Relaxed structures: amorphous SiO2/HfO2 with an oxide layer of 50% Eu and 50% Ho

Each slab has the added oxide between SiO2 below and HfO2 above. Learned potentials melted, quenched and relaxed it. DFT then relaxed only its middle, for up to 12 steps.

A slab (Eu4Hf24Ho4O108Si24), relaxed in r2SCAN:
164
Lattice="10.5 0 0 0 10.5 0 0 0 29" pbc="T T F"
O 0.8 4.905 5.189
O 2.121 7.28 5.172
O 0.813 2.128 5.534
O 10.127 7.461 5.544
O 3.674 9.359 5.478
O 4.831 1.484 5.582
O 3.021 3.514 5.649
Si 0.868 6.426 5.756
O 6.137 9.443 5.813
Si 1.425 3.586 5.937
O 0.05 10.174 5.947
Si 3.241 7.932 6.144
Si 4.831 10.38 6.056
Si 4.372 2.923 6.338
O 5.405 4.219 6.322
O 4.287 6.705 6.329
Si 9.913 8.779 6.497
O 6.742 6.724 6.565
Si 0.687 0.964 6.684
O 8.355 8.876 6.727
Si 6.857 8.357 6.809
Si 5.452 5.758 6.936
O 2.126 0.716 7.426
O 1.055 6.288 7.375
O 1.073 3.748 7.512
O 4.603 10.493 7.649
O 2.691 8.242 7.662
O 10.264 1.556 7.907
O 4.023 2.496 7.881
O 0.096 8.623 7.959
Si 3.498 0.993 8.279
Si 1.317 7.613 8.265
O 6.269 8.581 8.295
O 5.309 5.519 8.542
Si 0.381 2.865 8.667
O 9.527 3.403 9.37
O 1.502 2.831 9.815
O 1.56 7.627 9.836
Si 6.007 8.266 9.838
O 3.359 0.694 9.856
O 3.058 5.041 9.946
Si 4.441 5.857 9.884
O 4.564 7.506 10.019
O 7.491 1.597 10.093
Si 8.383 2.929 10.419
O 7.617 4.385 10.467
O 7.12 7.165 10.476
O 6.204 9.652 10.661
Si 2.364 3.808 10.824
Si 7.445 0.221 11.022
O 8.764 9.828 11.02
O 5.324 5.326 11.139
Si 6.895 5.644 11.146
O 10.221 6.736 11.341
Si 3.331 1.142 11.445
O 3.454 2.772 11.426
Si 1.119 7.537 11.371
O 9.033 2.713 11.882
O 1.443 4.409 11.968
O 2.488 7.051 12.092
O 1.912 0.664 12.156
O 0.705 8.86 12.285
O 4.447 0.518 12.366
Eu 8.716 8.111 12.396
Eu 9.9 4.775 12.493
O 7.201 0.657 12.59
O 7.513 5.867 12.618
Si 1.237 10.139 13.199
Si 3.346 7.008 13.435
O 4.198 5.656 13.643
Ho 8.716 1.621 13.838
O 4.362 8.247 13.783
Ho 5.641 10.127 13.796
O 10.379 0.255 13.893
O 9.765 6.618 13.89
O 7.131 8.355 14.133
O 9.219 3.725 14.339
Eu 6.196 6.249 14.485
O 2.025 9.718 14.595
O 2.434 7.024 14.796
O 1.387 3.396 15.249
O 7.571 0.365 15.414
Si 9.698 6.886 15.448
Eu 2.925 4.829 15.519
O 5.259 4.224 15.611
O 9.783 8.475 15.75
O 4.638 10.243 15.791
Hf 3.497 8.489 15.871
Hf 10.159 3.683 16.02
O 8.188 6.476 16.099
Ho 0.371 10.329 16.081
O 0.312 5.939 16.182
O 9.79 1.717 16.28
O 5.262 7.49 16.309
Ho 7.478 8.798 16.276
O 7.806 3.36 16.502
Si 6.226 3.655 16.77
Hf 7.958 1.295 17.302
O 5.902 2.123 17.259
O 2.967 6.91 17.346
O 2.77 9.76 17.484
Hf 4.522 0.656 17.662
O 2.199 4.551 17.699
O 9.28 10.067 17.725
O 6.19 4.906 17.844
O 9.774 4.568 17.926
O 6.449 10.187 17.866
Hf 8.057 5.832 18.249
Hf 0.955 6.106 18.207
O 3.479 2.147 18.312
Hf 4.689 6.378 18.337
O 9.45 7.24 18.548
O 6.69 7.36 18.587
O 8.426 2.068 19.029
O 1.217 7.861 19.142
O 0.919 2.5 19.442
Hf 2.59 3.548 19.384
Hf 9.819 9.067 19.415
O 4.358 7.92 19.52
Hf 2.649 9.15 19.472
Hf 6.167 9.058 19.537
Hf 9.712 3.39 19.609
O 4.114 5.1 19.734
O 4.487 10.387 19.688
O 0.955 5.083 19.936
O 0.957 10.201 19.948
O 8.191 4.981 19.968
O 7.995 9.749 20.021
O 2.711 3.784 21.574
O 6.209 3.786 21.576
O 9.71 3.781 21.578
O 2.711 9.033 21.59
O 6.209 9.034 21.59
O 9.71 9.03 21.589
O 2.711 1.059 21.778
O 6.214 1.059 21.78
O 9.711 1.053 21.783
O 2.71 6.311 21.775
O 6.216 6.311 21.78
O 9.713 6.309 21.776
Hf 0.961 5.196 22.06
Hf 4.462 5.199 22.06
Hf 7.963 5.196 22.064
Hf 0.962 10.444 22.074
Hf 4.461 10.446 22.074
Hf 7.96 10.444 22.076
Hf 2.712 2.535 23.16
Hf 6.212 2.534 23.161
Hf 9.712 2.53 23.162
Hf 2.712 7.777 23.169
Hf 6.213 7.779 23.171
Hf 9.713 7.777 23.169
O 0.964 3.825 23.531
O 4.458 3.827 23.531
O 7.957 3.823 23.533
O 0.962 9.072 23.546
O 4.46 9.072 23.546
O 7.957 9.071 23.547
O 0.962 1.386 23.592
O 4.462 1.387 23.59
O 7.962 1.385 23.596
O 0.961 6.63 23.591
O 4.462 6.632 23.59
O 7.967 6.63 23.594

A slab (Eu4Hf24Ho4O108Si24), relaxed in r2SCAN:
164
Lattice="10.5 0 0 0 10.5 0 0 0 29" pbc="T T F"
O 8.537 1.519 5.076
O 7.627 9.33 5.112
O 7.318 6.586 5.178
O 9.685 7.836 5.308
O 0.241 3.421 5.419
O 8.149 4.062 5.351
O 1.026 5.926 5.582
Si 9.214 2.897 5.735
O 5.529 4.662 5.723
Si 8.112 7.9 5.743
Si 7.677 0.293 5.807
Si 7.079 5.138 5.913
O 2.837 4.144 5.97
O 6.146 0.677 6.24
Si 1.261 4.443 6.22
Si 0.442 7.311 6.161
O 1.574 8.473 6.427
Si 4.309 4.074 6.649
O 4.557 2.524 6.961
O 8.451 0.153 7.225
O 9.367 2.627 7.333
O 7.882 7.853 7.364
O 7.405 5.312 7.504
Si 5.653 1.527 7.56
O 10.353 6.924 7.612
O 3.285 7.091 7.725
O 0.984 4.418 7.84
Si 2.449 8.462 7.81
Si 8.473 1.536 8.093
O 4.376 4.827 8.083
O 7.002 2.208 8.163
O 3.362 9.729 8.158
Si 7.291 6.694 8.353
O 5.745 7.101 8.501
Si 4.351 6.326 8.659
O 5.153 0.767 8.847
Si 0.334 7.283 9.13
O 1.44 8.426 9.074
Si 0.612 4.455 9.371
Si 3.907 10.494 9.51
O 9.514 4.336 9.558
O 8.872 1.383 9.66
O 7.66 6.213 9.843
O 0.948 5.969 9.869
O 2.826 1.135 9.999
O 9.625 7.855 10.027
O 3.935 6.126 10.231
O 1.319 3.355 10.299
Si 8.44 4.994 10.554
O 3.86 3.515 10.703
O 4.505 9.662 10.72
Si 2.622 2.481 10.855
Si 8.399 2.109 11.032
O 7.566 3.687 11.004
Si 3.876 4.992 11.422
Si 9.39 7.499 11.581
O 9.172 5.863 11.76
O 7.209 1.385 11.873
O 9.621 2.603 11.916
O 5.314 4.947 12.23
O 8.324 8.598 12.243
O 2.28 2.294 12.421
Ho 5.766 9.547 12.413
O 2.703 5.169 12.532
O 5.898 7.459 12.627
O 0.114 8.023 12.56
Ho 0.604 3.682 12.947
Hf 6.899 3.088 13.162
Si 5.879 6.04 13.333
Si 9.518 8.965 13.402
O 9.633 0.05 13.532
O 3.95 10.307 13.604
O 7.19 5.117 13.844
O 5.292 2.529 13.883
O 8.27 2.308 14.325
O 0.465 5.305 14.434
Eu 3.267 2.015 14.496
O 0.453 2.159 14.529
Si 9.555 1.341 14.613
Eu 2.754 6.044 14.816
O 5.086 6.115 14.752
O 9.149 8.205 14.773
O 5.98 9.486 14.772
Si 4.392 9.785 15.081
O 3.577 8.473 15.61
O 3.32 3.996 15.661
Hf 9.944 6.375 15.687
O 9.172 0.546 15.994
O 1.012 7.504 15.957
O 4.119 0.584 16.061
Ho 6.799 5.548 16.154
Eu 7.478 9.472 16.287
O 8.844 4.753 16.48
O 7.954 7.258 16.732
O 2.91 6.126 17.154
Hf 2.425 8.098 17.252
Hf 3.774 4.284 17.604
O 5.444 5.595 17.801
O 5.756 9.83 17.801
O 2.918 2.414 17.895
O 5.418 2.779 17.942
O 0.053 5.989 17.997
Ho 9.789 0.858 18.068
O 0.355 2.761 18.057
O 0.63 9.42 18.056
O 3.133 9.76 18.142
Hf 4.273 0.899 18.192
Hf 9.418 4.146 18.335
Eu 9.385 7.918 18.529
O 8.247 9.887 18.518
O 8.319 2.379 18.683
O 2.613 4.479 19.347
O 7.705 4.762 19.251
O 2.432 7.695 19.288
Hf 6.589 2.861 19.542
Hf 1.679 2.603 19.572
Hf 6.215 6.145 19.623
Hf 6.533 9.421 19.576
Hf 1.372 6.051 19.661
O 7.587 7.644 19.651
Hf 1.781 9.731 19.716
O 5.671 0.91 19.929
O 2.907 0.954 19.903
O 0.347 0.828 20.042
O 0.092 4.356 20.113
O 5.204 7.907 20.1
O 5.324 4.364 20.175
O 0.162 7.758 20.238
O 6.577 2.608 21.734
O 6.575 6.112 21.737
O 6.574 9.619 21.733
O 1.329 2.603 21.755
O 1.328 6.108 21.758
O 1.329 9.61 21.756
O 4.048 2.61 21.938
O 9.302 2.605 21.942
O 4.045 6.112 21.934
O 9.303 6.109 21.945
O 4.046 9.611 21.936
O 9.302 9.608 21.94
Hf 5.165 0.861 22.217
Hf 10.42 0.857 22.237
Hf 5.164 4.362 22.218
Hf 10.417 4.357 22.239
Hf 5.163 7.863 22.215
Hf 10.418 7.859 22.239
Hf 2.584 2.607 23.337
Hf 7.825 2.606 23.323
Hf 2.584 6.109 23.337
Hf 7.825 6.11 23.324
Hf 2.584 9.609 23.338
Hf 7.825 9.61 23.322
O 1.289 0.861 23.714
O 6.533 0.866 23.694
O 1.287 4.358 23.714
O 6.532 4.363 23.691
O 1.288 7.861 23.714
O 6.533 7.868 23.687
O 3.733 0.858 23.754
O 8.975 0.856 23.756
O 3.731 4.361 23.752
O 8.971 4.356 23.755
O 3.732 7.859 23.753
O 8.973 7.86 23.757

A slab (Eu4Hf24Ho4O108Si24), relaxed in r2SCAN:
164
Lattice="10.5 0 0 0 10.5 0 0 0 29" pbc="T T F"
O 0.289 7.352 5.176
O 8.168 8.371 5.175
O 7.539 0.433 5.335
O 5.524 9.154 5.306
O 8.546 5.795 5.384
O 2.95 8.216 5.381
O 7.878 3.098 5.71
Si 9.219 7.242 5.709
Si 7.068 9.426 5.776
O 3.415 0.221 6.037
Si 4.06 9.236 6.036
O 9.895 1.526 6.103
O 10.325 4.081 6.081
Si 1.636 7.568 6.103
Si 8.265 1.59 6.212
O 1.94 2.366 6.23
Si 8.732 4.411 6.203
Si 0.412 2.685 6.646
O 2.099 6.208 6.875
Si 2.875 1.327 7.081
O 9.375 7.399 7.327
O 1.203 8.597 7.292
O 7.112 9.356 7.408
O 4.313 8.902 7.587
O 4.19 2.051 7.726
O 8.316 4.594 7.747
O 7.849 1.303 7.79
O 9.588 9.929 8.04
Si 10.303 8.498 8.09
O 1.874 0.763 8.271
O 0.317 2.795 8.275
O 5.764 4.244 8.276
O 3.12 4.274 8.301
Si 2.657 5.803 8.35
Si 8.041 10.284 8.376
Si 4.426 3.384 8.629
O 3.954 6.67 8.806
Si 7.215 4.564 8.919
Si 4.276 8.204 9.069
Si 0.921 1.648 9.379
O 1.564 5.824 9.562
O 0.251 8.241 9.611
O 7.66 3.316 9.845
O 7.162 5.946 9.781
O 2.998 8.824 9.895
O 7.644 10.189 9.885
O 5.572 8.097 10.07
O 9.955 1.712 10.236
O 4.523 3.016 10.196
O 1.904 2.658 10.353
Si 1.478 9.006 10.359
O 1.185 0.154 10.506
Si 8.783 2.672 10.789
Si 6.467 6.941 10.897
Si 3.295 2.826 11.217
Ho 1.001 4.735 11.247
O 9.424 3.955 11.645
O 7.644 7.788 11.706
O 7.999 1.812 11.932
O 1.089 8.655 11.895
Ho 7.247 10.16 11.869
O 5.679 6.051 12.001
O 3.023 4.191 12.079
O 3.761 1.655 12.17
Hf 0.644 0.034 12.538
O 5.228 9.993 12.555
O 0.953 2.134 12.838
O 9.272 9.799 12.86
O 0.74 6.156 12.994
Ho 9.376 7.691 13.028
Si 4.079 0.408 13.128
O 2.575 10.303 13.419
Ho 4.534 5 13.486
Eu 8.135 3.378 13.551
O 5.954 3.252 13.964
Si 1.422 6.817 14.334
Si 0.667 2.169 14.415
O 3.087 6.75 14.523
O 0.778 8.293 14.512
O 0.115 0.615 14.569
O 4.581 0.989 14.601
O 7.343 1.202 14.602
O 10.02 3.231 14.833
Si 5.896 1.906 14.938
O 8.234 8.009 14.964
O 8.236 5.229 15.108
O 4.015 4.139 15.39
O 1.843 2.121 15.521
O 5.428 6.86 15.468
Eu 8.811 10.113 15.483
O 0.989 5.87 15.57
Eu 1.997 10.041 15.586
Si 3.901 7.055 16.001
Hf 9.966 4.903 16.143
Hf 7.307 6.76 16.26
O 3.311 8.473 16.539
O 5.867 2.241 16.554
O 0.171 9.746 17.029
Hf 4.711 4.027 17.128
O 3.724 6.037 17.291
O 8.278 0.52 17.427
O 9.262 6.304 17.425
Hf 1.841 2.318 17.505
O 0.327 3.811 17.517
O 6.487 5.141 17.474
O 2.755 0.496 17.556
O 6.913 8.04 17.761
O 3.084 3.6 18.194
Hf 6.823 1.457 18.503
O 1.505 7.571 18.614
Hf 2.66 9.255 18.608
O 0.411 1.603 18.703
Hf 9.97 10.337 18.753
O 5.574 3.014 18.907
O 8.05 2.964 19.119
Hf 10.154 6.821 19.181
O 5.71 10.406 19.185
Hf 6.733 4.542 19.348
Hf 3.143 6.287 19.259
O 4.045 8.074 19.293
O 9.077 8.453 19.332
Hf 6.97 8.91 19.475
Eu 10.098 3.399 19.616
O 1.285 10.02 19.818
O 8.168 0.186 19.86
O 1.218 5.422 19.856
O 4.926 5.468 19.861
O 8.59 5.457 19.867
O 3.148 1.665 21.479
O 6.645 1.662 21.478
O 10.148 1.66 21.478
O 3.141 6.913 21.474
O 6.647 6.91 21.476
O 10.15 6.91 21.476
O 3.146 4.387 21.669
O 6.648 4.385 21.669
O 10.147 4.382 21.665
O 3.148 9.639 21.67
O 6.647 9.635 21.668
O 10.147 9.634 21.667
Hf 1.398 0.255 21.961
Hf 4.898 0.255 21.962
Hf 8.398 0.252 21.96
Hf 1.396 5.504 21.958
Hf 4.897 5.502 21.957
Hf 8.399 5.502 21.958
Hf 3.146 2.919 23.062
Hf 6.647 2.917 23.061
Hf 10.147 2.918 23.06
Hf 3.145 8.167 23.058
Hf 6.646 8.167 23.058
Hf 10.147 8.167 23.059
O 1.397 1.627 23.433
O 4.898 1.628 23.434
O 8.396 1.626 23.43
O 1.396 6.876 23.432
O 4.893 6.877 23.425
O 8.399 6.876 23.428
O 1.395 4.069 23.487
O 4.896 4.069 23.487
O 8.398 4.068 23.488
O 1.396 9.318 23.488
O 4.897 9.317 23.487
O 8.396 9.317 23.487

A slab (Eu4Hf24Ho4O108Si24), relaxed in r2SCAN:
164
Lattice="10.5 0 0 0 10.5 0 0 0 29" pbc="T T F"
O 8.62 4.161 5.117
O 5.714 4.137 5.31
O 0.747 5.16 5.275
O 2.702 7.331 5.403
O 5.277 7.773 5.589
O 3.892 2.138 5.737
O 7.341 6.293 5.726
Si 7.195 4.681 5.788
Si 10.064 4.243 5.937
O 3.81 9.864 5.914
O 3.202 4.806 6.026
Si 2.022 5.938 5.992
Si 4.367 3.67 6.16
Si 3.845 8.242 6.157
O 0.061 2.708 6.286
Si 6.628 7.547 6.443
O 7.486 8.92 6.375
O 9.301 0.423 6.556
Si 3.911 0.792 6.695
Si 8.727 9.537 7.207
O 7.202 4.192 7.325
O 9.757 8.275 7.289
Si 9.943 1.676 7.41
O 9.688 4.899 7.388
O 1.394 6.51 7.375
O 2.667 0.768 7.706
O 5.21 1.019 7.691
O 4.679 3.568 7.749
O 3.847 7.892 7.761
O 6.277 7.185 8.01
Si 0.535 7.675 8.095
Si 8.517 4.153 8.245
O 1.433 8.998 8.339
O 8.979 2.593 8.362
O 0.371 0.977 8.542
Si 1.675 0.043 8.743
Si 5.148 2.332 8.678
O 8.257 10.079 8.657
Si 4.896 7.31 8.868
O 6.435 2.911 9.506
O 0.117 7.073 9.543
O 8.321 5.023 9.577
O 4.439 6.088 9.75
O 4.856 8.782 9.791
O 4.634 1.266 9.926
O 2.564 10.341 10.051
Si 8.232 10.02 10.324
Si 4.176 10.204 10.302
O 9.811 9.919 10.839
O 7.805 1.03 10.869
Si 6.992 2.422 10.958
O 2.08 5.972 11.01
Si 0.585 6.582 11.016
O 7.347 8.946 11.081
Si 8.448 5.074 11.197
Si 3.695 5.733 11.191
O 3.964 4.142 11.341
O 8.195 3.444 11.53
O 10.017 5.452 11.54
O 4.181 10.048 11.94
O 7.42 5.983 11.987
O 0.554 7.877 12.019
O 5.857 2.418 12.087
Si 0.195 9.45 12.114
O 1.461 10.432 12.256
O 3.201 1.94 12.357
O 4.332 6.591 12.369
Si 4.385 3.053 12.489
Ho 6.289 7.694 12.561
Si 2.966 0.388 12.714
Eu 9.273 1.959 13.222
O 9.945 9.829 13.528
O 4.523 3.649 13.947
O 7.853 0.605 14.25
O 3.03 0.061 14.253
O 7.861 8.337 14.3
O 0.577 2.097 14.447
Si 8.612 9.723 14.604
O 8.607 3.237 14.729
O 5.445 7.387 14.706
Eu 4.211 5.477 15.126
Ho 0.991 0.203 15.425
Ho 0.261 3.969 15.6
Eu 4.418 9.307 15.58
Ho 7.505 6.543 15.734
Eu 6.94 2.426 15.919
O 2.2 4.933 15.989
O 9.448 9.878 15.986
O 6.107 4.847 16.069
O 9.323 5.513 16.136
O 5.763 0.396 16.165
O 2.428 9.596 16.488
O 0.644 0.97 17.582
O 4.149 6.183 17.634
O 7.71 1.152 17.745
O 0.31 3.647 17.705
O 4.65 8.798 17.75
O 4.164 3.673 17.938
O 7.574 3.745 17.889
O 7.503 6.353 17.861
O 7.607 9.061 17.893
Hf 2.427 5.106 18.074
O 0.631 6.121 18.059
O 4.014 0.799 18.153
Hf 5.807 5.019 18.225
Hf 9.305 5.19 18.198
O 0.488 9.009 18.181
Hf 9.325 10.25 18.175
Hf 5.94 10.41 18.162
Hf 2.23 10.312 18.334
Hf 4.058 2.357 19.448
Hf 7.66 2.446 19.447
Hf 0.551 2.479 19.376
Hf 4.209 7.692 19.375
O 2.503 6.576 19.543
Hf 0.654 7.561 19.488
Hf 7.558 7.766 19.468
O 9.413 1.293 19.567
O 5.931 1.369 19.598
O 5.82 6.529 19.649
O 9.288 6.624 19.638
O 2.188 1.364 19.704
O 2.247 3.866 19.75
O 5.881 3.839 19.892
O 9.35 3.861 19.862
O 2.477 9.044 19.87
O 5.878 9.111 19.92
O 9.179 9.149 19.919
O 0.588 2.698 21.534
O 4.087 2.703 21.531
O 7.595 2.698 21.533
O 0.592 7.947 21.541
O 7.6 7.947 21.542
O 4.091 7.952 21.539
O 0.59 5.226 21.734
O 4.091 5.23 21.727
O 7.592 5.226 21.731
O 0.587 10.475 21.737
O 4.089 10.477 21.731
O 7.592 10.473 21.735
Hf 2.341 4.115 22.015
Hf 5.84 4.116 22.014
Hf 9.341 4.113 22.019
Hf 2.338 9.364 22.024
Hf 5.839 9.364 22.023
Hf 9.341 9.361 22.028
Hf 0.588 1.453 23.122
Hf 4.088 1.453 23.116
Hf 7.59 1.45 23.12
Hf 0.591 6.698 23.126
Hf 4.093 6.699 23.121
Hf 7.594 6.697 23.125
O 2.339 0.307 23.546
O 5.837 0.307 23.544
O 9.338 0.305 23.55
O 2.338 2.748 23.49
O 5.837 2.747 23.485
O 9.339 2.746 23.495
O 2.345 5.553 23.543
O 5.841 5.553 23.542
O 9.34 5.551 23.547
O 2.34 7.995 23.498
O 5.842 7.995 23.495
O 9.344 7.994 23.504

A slab (Eu4Hf24Ho4O108Si24), relaxed in r2SCAN:
164
Lattice="10.5 0 0 0 10.5 0 0 0 29" pbc="T T F"
O 6.755 5.609 5.195
O 3.919 6.022 5.185
O 9.316 6.219 5.202
O 10.026 8.776 5.201
O 8.464 3.611 5.369
O 1.366 6.71 5.367
O 8.96 0.891 5.584
Si 8.218 5.173 5.768
Si 10.4 7.28 5.769
O 2.693 2.35 5.882
O 5.055 3.831 5.936
Si 5.292 5.45 5.868
O 0.951 0.298 6.049
Si 9.948 10.167 6.051
Si 2.692 6.386 6.219
Si 8.991 2.382 6.288
O 4.995 1.237 6.576
Si 1.38 1.749 6.647
Si 4.161 2.634 6.553
O 0.071 2.704 6.561
O 3.12 7.67 7.113
O 5.401 6.365 7.235
O 5.299 9.043 7.187
O 2.547 5.173 7.312
O 8.339 5.241 7.387
O 10.437 7.407 7.4
O 9.418 9.768 7.55
O 8.08 2.36 7.642
Si 5.199 0.071 7.702
Si 4.609 7.704 7.77
O 3.86 3.095 8.076
O 1.715 1.569 8.211
O 6.625 0.3 8.41
Si 9.597 8.398 8.4
Si 3.162 4.442 8.64
O 3.906 0.121 8.681
O 8.208 7.57 8.669
Si 8.342 5.941 8.828
Si 7.571 1.515 8.946
O 1.771 9.463 9.028
Si 2.433 0.448 9.14
O 4.896 7.6 9.348
O 1.782 4.3 9.515
O 4.321 5.113 9.47
O 9.751 5.495 9.61
O 6.947 5.647 9.648
O 8.829 0.877 9.769
O 1.566 6.866 9.943
O 10.141 8.587 9.903
Si 5.411 6.178 10.036
O 6.831 2.438 10.11
Si 1.232 8.417 10.141
Si 0.806 5.425 10.172
O 2.431 0.86 10.72
Si 9.044 0.66 11.354
O 5.148 6.294 11.582
O 1.621 8.996 11.613
Si 6.946 2.542 11.747
O 0.09 0.687 11.753
O 0.859 5.165 11.757
O 8.259 9.856 11.843
Si 1.577 0.1 11.858
O 8.439 1.942 12.166
O 5.898 1.504 12.462
O 6.951 3.91 12.564
O 7.493 7.634 13.054
Si 7.893 9.135 13.246
Si 1.177 4.794 13.3
Eu 6.327 5.93 13.293
O 2.009 0.476 13.371
O 0.005 3.663 13.649
O 2.434 3.726 13.587
Si 5.952 0.962 14.005
O 6.749 10.05 14.037
O 9.213 9.085 14.195
Hf 1.255 2.148 14.271
O 1.064 6.052 14.288
O 4.443 0.969 14.585
Eu 8.509 3.3 14.601
O 8.067 5.437 14.768
O 4.131 7.876 14.757
O 6.66 2.019 15.03
O 10.037 1.603 15.092
Eu 9.73 6.913 15.219
Eu 3.119 9.763 15.174
O 5.425 5.123 15.299
Ho 4.248 3.212 15.403
O 1.081 9.146 15.836
O 2.249 2.041 15.945
Ho 9.659 10.207 15.871
Hf 4.083 6.44 16.02
O 2.95 4.795 16.144
O 9.666 5.131 16.687
Ho 7.333 5.354 16.914
O 7.996 7.524 16.967
O 7.914 3.199 17.101
O 5.189 3.139 17.404
Ho 1.261 5.348 17.438
O 2.791 7.242 17.43
O 8.043 10.496 17.42
O 5.407 7.084 17.504
O 0.13 7.34 17.525
O 2.827 10.395 17.493
O 5.535 10.451 17.565
O 0.523 3.306 17.74
O 0.229 0.069 17.759
Hf 6.772 1.74 17.783
Hf 1.535 1.639 17.918
Hf 1.509 8.796 17.945
Hf 6.797 8.802 17.92
Hf 9.415 3.66 18.959
O 3.046 5.159 18.968
O 8.233 5.342 18.981
O 3.098 1.909 19.092
Hf 9.392 6.983 19.088
Hf 4.182 10.488 19.088
Hf 9.334 0.086 19.228
O 8.277 1.858 19.187
Hf 4.328 3.647 19.173
Hf 4.12 6.953 19.162
O 8.224 8.75 19.328
O 3.034 8.76 19.402
O 5.616 1.735 19.549
O 0.208 5.348 19.54
O 0.29 1.677 19.633
O 5.477 5.286 19.605
O 5.54 8.743 19.555
O 0.264 8.813 19.613
O 4.374 0.021 21.226
O 9.624 0.026 21.223
O 4.378 3.522 21.226
O 9.627 3.527 21.225
O 4.379 7.027 21.229
O 9.631 7.02 21.226
O 1.649 0.021 21.419
O 6.898 0.022 21.422
O 1.652 3.522 21.421
O 6.902 3.523 21.42
O 1.657 7.021 21.42
O 6.904 7.02 21.422
Hf 0.535 1.772 21.707
Hf 5.784 1.773 21.709
Hf 0.537 5.273 21.71
Hf 5.788 5.271 21.71
Hf 0.537 8.77 21.706
Hf 5.785 8.771 21.711
Hf 3.12 0.02 22.808
Hf 8.369 0.022 22.808
Hf 3.12 3.519 22.81
Hf 8.372 3.522 22.809
Hf 3.123 7.02 22.811
Hf 8.374 7.021 22.81
O 1.971 1.769 23.236
O 4.411 1.771 23.178
O 7.221 1.774 23.237
O 9.662 1.774 23.176
O 1.973 5.272 23.239
O 4.415 5.269 23.179
O 7.224 5.271 23.239
O 9.665 5.272 23.181
O 1.972 8.77 23.235
O 4.415 8.773 23.183
O 7.223 8.77 23.236
O 9.664 8.774 23.174

A slab (Eu4Hf24Ho4O108Si24), relaxed in r2SCAN:
164
Lattice="10.5 0 0 0 10.5 0 0 0 29" pbc="T T F"
O 10.09 9.16 5.115
O 9.346 1.275 5.2
O 10.116 6.56 5.185
O 9.196 4.045 5.331
O 2.081 8.043 5.425
Si 0.441 7.893 5.697
O 7.469 5.895 5.865
Si 9.2 10.285 5.891
Si 9.087 5.543 5.976
O 4.703 9.292 6.015
O 7.614 9.796 5.988
Si 9.341 2.633 6.12
O 5.853 1.203 6.182
O 4.55 5.86 6.172
Si 3.198 8.731 6.497
Si 6.062 10.117 6.527
O 5.995 3.833 6.643
Si 6.083 5.442 6.639
O 0.166 2.857 7.022
Si 6.465 2.39 7.125
O 8.076 2.392 7.1
O 2.293 9.936 7.091
O 0.282 7.858 7.338
O 10.027 10.475 7.296
O 1.754 5.787 7.44
Si 3.392 6.002 7.373
O 9.614 5.577 7.553
O 3.493 7.612 7.65
Si 1.002 10.329 7.991
O 6.267 6.156 8.082
Si 0.398 6.431 8.149
O 6.15 9.936 8.143
O 3.85 4.76 8.343
O 1.461 1.271 8.572
O 6.029 2.026 8.642
Si 0.568 2.601 8.564
O 1.388 3.874 9.05
Si 5.996 0.509 9.335
O 9.745 2.542 9.457
Si 2.877 4.199 9.504
O 0.822 9.591 9.455
Si 6.229 6.087 9.699
O 0.692 6.614 9.736
O 4.454 0.457 9.95
O 3.361 2.887 10.245
O 6.377 4.542 10.243
O 4.857 6.746 10.229
O 7.336 7.061 10.276
O 7.026 0.218 10.492
O 9.284 8.544 10.546
O 2.642 5.216 10.746
Si 10.443 9.629 10.839
Si 4.074 1.645 10.949
Si 9.531 2.181 11.012
Si 1.717 6.577 11.024
O 9.82 0.609 11.181
O 2.771 7.811 11.182
O 8.009 2.624 11.36
Si 6.618 3.454 11.419
Si 8.428 7.464 11.383
O 5.464 2.292 11.512
Si 4.366 7.558 11.548
O 9.053 6.116 11.943
O 10.423 3.099 12.002
O 5.06 8.899 12.013
O 3.116 1.267 12.189
O 0.627 9.152 12.215
O 1.266 6.247 12.529
Eu 6.559 10.347 12.56
Eu 1.89 3.878 12.697
O 7.848 8.337 12.688
O 4.406 6.465 12.775
O 6.669 4.08 12.892
Ho 9.023 4.629 13.425
Si 3.408 0.895 13.82
Ho 1.636 8.258 13.78
O 5.022 1.182 13.981
O 2.891 9.937 14.239
O 0.523 4.362 14.328
Si 4.255 6.022 14.324
O 3.576 4.512 14.353
O 8.13 10.454 14.422
O 2.544 2.094 14.51
Hf 8.551 8.455 14.577
Ho 5.681 3.322 14.693
O 8.662 6.39 14.727
O 5.685 5.691 15.032
O 3.325 7.123 15.063
O 7.742 4.005 15.245
O 10.43 8.375 15.403
Eu 1.692 3.586 15.877
O 7.105 8.137 15.86
Ho 8.377 1.213 16.117
Hf 7.406 5.806 16.089
O 6.471 2.122 16.447
O 10.201 2.42 16.466
Eu 3.516 8.002 17.13
O 1.521 6.601 17.248
Hf 0.078 7.848 17.434
O 5.51 6.948 17.531
O 8.59 7.056 17.582
O 8.542 9.904 17.628
O 5.236 4.502 17.685
O 8.365 4.538 17.822
O 1.467 9.317 17.782
O 5.197 9.559 17.77
Hf 6.883 8.358 17.898
O 1.296 4.047 18.038
Hf 6.459 3.108 18.22
Hf 9.979 3.18 18.286
O 8.215 1.986 18.588
O 5.102 1.927 18.99
O 0.138 1.418 19.134
O 3.352 6.882 19.079
Hf 1.727 5.615 19.26
Hf 5.07 5.748 19.285
O 10.45 6.826 19.285
Hf 5.084 0.109 19.434
Hf 8.748 0.278 19.405
Hf 8.593 5.875 19.411
Hf 1.4 10.434 19.405
O 6.91 7.032 19.56
O 6.937 9.807 19.806
O 6.775 4.389 19.896
O 10.121 4.376 19.942
O 3.367 4.534 19.93
O 10.266 9.486 19.917
O 3.285 9.888 19.875
O 1.566 0.358 21.532
O 5.077 0.353 21.537
O 8.577 0.358 21.534
O 1.56 5.606 21.529
O 5.076 5.603 21.531
O 8.565 5.609 21.532
O 1.566 3.082 21.723
O 5.069 3.077 21.721
O 8.566 3.082 21.725
O 1.571 8.333 21.719
O 5.074 8.33 21.724
O 8.572 8.331 21.729
Hf 3.317 4.196 22.01
Hf 6.818 4.2 22.015
Hf 10.315 4.201 22.013
Hf 3.322 9.449 22.016
Hf 6.825 9.448 22.018
Hf 10.322 9.453 22.016
Hf 1.567 1.616 23.114
Hf 5.07 1.615 23.116
Hf 8.569 1.615 23.116
Hf 1.568 6.866 23.109
Hf 5.071 6.863 23.113
Hf 8.571 6.863 23.117
O 3.319 0.324 23.483
O 6.826 0.325 23.487
O 10.322 0.325 23.49
O 3.318 2.765 23.541
O 6.815 2.766 23.544
O 10.317 2.767 23.543
O 3.318 5.573 23.475
O 6.82 5.573 23.489
O 10.316 5.574 23.485
O 3.319 8.013 23.541
O 6.819 8.015 23.546
O 10.325 8.016 23.543
